Relaxed structures: Hg0.6875Cd0.3125Te/MgSe0.75Te0.25 on Zn0.5625Cd0.4375Te(001)

Each layer is strained to the substrate's lattice, and an alloy is one quasirandom cell.

Bulk Hg0.6875Cd0.3125Te, strained in its (001) plane (5 Cd, 11 Hg and 16 Te atoms), relaxed in r2SCAN+rVV10:
32
Lattice="8.8813 0 0 0 8.8813 0 0 0 13.7706" pbc="T T T"
Hg -0.001 0 0.861
Hg 0 4.441 0.859
Hg 4.441 4.441 0.859
Cd 4.439 8.88 0.86
Te 2.223 0 2.578
Te 6.656 0.001 2.578
Te 2.22 4.441 2.581
Te 6.662 4.441 2.582
Hg 2.22 2.22 4.303
Hg 6.661 2.22 4.304
Hg 2.22 6.661 4.303
Hg 6.661 6.662 4.303
Te -0.001 2.22 6.026
Te 4.441 2.223 6.028
Te 0 6.662 6.025
Te 4.44 6.656 6.028
Hg 0 0 7.747
Hg 4.441 -0.001 7.746
Hg 0 4.441 7.748
Cd 4.442 4.439 7.747
Te 6.661 0 9.476
Te 2.227 4.446 9.467
Te 6.654 4.441 9.471
Te 2.22 8.875 9.471
Hg 2.221 2.22 11.189
Cd 6.661 2.223 11.185
Cd 2.221 6.658 11.192
Cd 6.66 6.659 11.189
Te 4.448 2.215 12.911
Te 8.877 2.222 12.905
Te 0 6.661 12.901
Te 4.441 6.668 12.906

Bulk MgSe0.75Te0.25, strained in its (001) plane (16 Mg, 12 Se and 4 Te atoms), relaxed in r2SCAN+rVV10:
32
Lattice="8.8813 0 0 0 8.8813 0 0 0 11.4561" pbc="T T T"
Mg 0.135 4.439 0.625
Mg 4.305 4.441 0.627
Mg 0.025 0.012 0.723
Mg 4.412 0.005 0.739
Se 2.204 0.012 2.111
Se 6.675 0.038 2.092
Se 2.209 4.415 2.13
Te 6.67 4.432 2.1
Mg 2.132 6.665 3.427
Mg 2.212 2.196 3.503
Mg 6.779 6.795 3.562
Mg 6.682 2.122 3.656
Se 4.384 2.2 4.948
Se 0.064 2.205 4.968
Se 0.066 6.675 4.979
Te 4.399 6.672 4.991
Mg 0.134 0.006 6.357
Mg 0.132 4.431 6.351
Mg 4.303 0.121 6.472
Mg 4.308 4.309 6.451
Se 2.185 0.027 7.925
Te 6.686 0.005 7.903
Se 2.191 4.426 7.937
Te 6.685 4.409 7.896
Mg 2.194 2.209 9.328
Mg 2.21 6.688 9.291
Mg 6.649 6.64 9.524
Mg 6.685 2.211 9.557
Se 0.069 2.199 10.797
Se 4.371 2.194 10.774
Se 0.06 6.688 10.779
Se 4.362 6.689 10.776

A superlattice of the two layers (6 Cd, 18 Hg, 24 Mg, 18 Se and 30 Te atoms), relaxed in r2SCAN:
96
Lattice="8.8813 0 0 0 8.8813 0 0 0 37.8939" pbc="T T T"
Hg 0.01 0.013 0.818
Hg 4.447 4.389 0.82
Hg 8.874 4.424 0.78
Cd 4.421 0.091 0.856
Te 6.667 0.017 2.536
Te 2.207 4.417 2.524
Te 6.676 4.416 2.526
Te 2.208 0.017 2.568
Hg 2.218 6.648 4.249
Hg 6.663 6.656 4.245
Hg 2.203 2.228 4.291
Hg 6.68 2.218 4.286
Te 4.443 2.226 5.997
Te 8.879 2.222 6.027
Te 4.443 6.651 5.98
Te 8.879 6.656 5.984
Cd 4.444 4.442 7.721
Hg 0.001 4.45 7.736
Hg 0 8.869 7.73
Hg 4.441 8.875 7.715
Te 2.231 4.448 9.451
Te 6.651 4.444 9.453
Te 2.224 8.872 9.454
Te 6.658 8.878 9.458
Hg 2.222 2.219 11.18
Cd 6.661 2.224 11.169
Cd 2.221 6.657 11.185
Cd 6.66 6.657 11.177
Te 4.452 2.219 12.903
Te 8.874 2.226 12.9
Te 4.443 6.661 12.896
Te 8.879 6.657 12.896
Hg 8.875 0 14.627
Hg 0.004 4.442 14.643
Hg 4.438 4.442 14.636
Cd 4.447 8.876 14.618
Te 2.23 8.876 16.321
Te 2.224 4.447 16.369
Te 6.658 4.448 16.367
Te 6.652 8.877 16.354
Hg 2.235 2.197 18.062
Hg 6.646 2.219 18.078
Hg 2.224 6.687 18.081
Hg 6.657 6.665 18.098
Te 0.01 2.192 19.769
Te 4.43 2.186 19.823
Te 0.01 6.697 19.82
Te 4.43 6.696 19.835
Mg 0.113 4.42 21.376
Mg 4.326 4.438 21.419
Mg 4.449 0.004 21.537
Mg 8.873 0.031 21.486
Se 2.196 0.025 22.855
Se 6.686 0.034 22.916
Se 2.197 4.413 22.879
Te 6.682 4.416 22.903
Mg 2.113 6.669 24.18
Mg 2.209 2.207 24.278
Mg 6.785 6.775 24.356
Mg 6.677 2.119 24.461
Se 0.07 2.203 25.744
Se 4.375 2.202 25.721
Te 4.384 6.676 25.739
Se 0.074 6.68 25.753
Mg 0.139 0.007 27.136
Mg 0.126 4.434 27.112
Mg 4.308 0.118 27.234
Mg 4.315 4.32 27.206
Se 2.197 0.02 28.681
Te 6.687 0.015 28.659
Se 2.196 4.423 28.678
Te 6.685 4.424 28.652
Mg 2.222 6.678 30.037
Mg 2.203 2.208 30.067
Mg 6.673 2.223 30.309
Mg 6.659 6.655 30.28
Se 0.073 2.2 31.522
Se 4.366 2.198 31.519
Se 0.075 6.684 31.517
Se 4.366 6.683 31.517
Mg 0.139 4.432 32.816
Mg 4.298 4.44 32.835
Mg 0.039 0.014 32.903
Mg 4.401 0.001 32.927
Se 6.676 0.03 34.238
Se 2.205 0.021 34.32
Se 2.206 4.413 34.336
Te 6.671 4.418 34.266
Mg 2.094 6.665 35.62
Mg 2.22 2.206 35.742
Mg 6.801 6.786 35.69
Mg 6.662 2.105 35.809
Se 0.013 2.197 37.113
Se 4.425 2.188 37.123
Se 0.023 6.681 37.139
Te 4.43 6.697 37.118
